Relaxed structures from a DFT study of these cases:
- Zn in place of one Ni atom 0.7 Å below the Si-terminated NiSi2(111) surface
- Zn in place of one Ni atom 3.8 Å below the Si-terminated NiSi2(111) surface

They can include metastable forms, forms that only their symmetry keeps from distorting, and reference structures, such as a clean host or a free molecule. Many lattices were held, and may come from another functional. Learned potentials proposed many of the starting structures, and made any amorphous part.

A slab (15 Ni, 32 Si and 1 Zn atoms), relaxed in rev-vdW-DF2 with the first 16 atoms held:
48
Lattice="7.6835 0 0 -3.8417 6.6541 0 0 0 24.5" pbc="T T F"
Si 0 2.218 5.5
Si 3.842 2.218 5.5
Si -1.921 5.545 5.5
Si 1.921 5.545 5.5
Ni 1.921 1.109 6.284
Ni 5.763 1.109 6.284
Ni 0 4.436 6.284
Ni 3.842 4.436 6.284
Si 0 0 7.068
Si 3.842 0 7.068
Si -1.921 3.327 7.068
Si 1.921 3.327 7.068
Si 1.921 1.109 8.637
Si 5.763 1.109 8.637
Si 0 4.436 8.637
Si 3.842 4.436 8.637
Ni 0 0 9.435
Ni 3.841 0.005 9.417
Ni 1.926 3.325 9.417
Ni 5.759 3.324 9.417
Si 0.001 2.227 10.223
Si 3.842 2.218 10.211
Si -1.913 5.539 10.223
Si 1.912 5.541 10.223
Si 0 0 11.805
Si -1.917 3.324 11.777
Si 1.922 3.331 11.777
Si -0.004 6.653 11.777
Ni 3.842 2.218 12.528
Ni 0.006 2.242 12.568
Ni -1.904 5.528 12.568
Ni 1.896 5.538 12.569
Si 1.926 1.099 13.32
Si 5.769 1.118 13.32
Si 3.831 4.437 13.32
Si -0.001 4.436 13.489
Si 3.843 2.218 14.925
Si 0.059 2.309 14.972
Si -1.871 5.45 14.971
Si 1.815 5.55 14.972
Ni 1.969 1.03 15.618
Ni 5.808 1.189 15.617
Ni 3.751 4.435 15.618
Si 0.001 0.001 16.349
Si 3.914 0.043 16.432
Si 1.925 3.244 16.434
Si 5.69 3.366 16.433
Zn 0.001 4.436 17.345

A slab (15 Ni, 32 Si and 1 Zn atoms), relaxed in rev-vdW-DF2 with the first 16 atoms held:
48
Lattice="7.6835 0 0 -3.8417 6.6541 0 0 0 24.5" pbc="T T F"
Si 0 2.218 5.5
Si 3.842 2.218 5.5
Si -1.921 5.545 5.5
Si 1.921 5.545 5.5
Ni 1.921 1.109 6.284
Ni 5.763 1.109 6.284
Ni 0 4.436 6.284
Ni 3.842 4.436 6.284
Si 0 0 7.068
Si 3.842 0 7.068
Si -1.921 3.327 7.068
Si 1.921 3.327 7.068
Si 1.921 1.109 8.637
Si 5.763 1.109 8.637
Si 0 4.436 8.637
Si 3.842 4.436 8.637
Ni 3.85 0.005 9.427
Ni 7.675 0.005 9.427
Ni 1.921 3.327 9.433
Ni 5.762 3.317 9.428
Si -1.921 5.545 10.181
Si 0.008 2.223 10.252
Si 3.834 2.222 10.252
Si 1.921 5.536 10.251
Si 3.917 0.042 11.78
Si 7.608 0.043 11.78
Si 5.761 3.238 11.781
Si 1.92 3.326 11.796
Ni 0.002 2.219 12.64
Ni 3.837 2.217 12.64
Ni 1.921 5.541 12.639
Zn -1.922 5.543 12.669
Si 5.762 1.108 13.445
Si 1.919 1.207 13.485
Si 0.086 4.386 13.484
Si 3.755 4.384 13.483
Si 3.848 2.214 15.05
Si 1.92 5.553 15.049
Si -0.008 2.214 15.05
Si -1.921 5.546 15.165
Ni 1.92 1.12 15.792
Ni 5.762 1.109 15.76
Ni 0.009 4.431 15.791
Ni 3.833 4.431 15.79
Si 3.854 0.008 16.513
Si 7.669 0.008 16.512
Si 1.921 3.327 16.512
Si 5.762 3.312 16.512
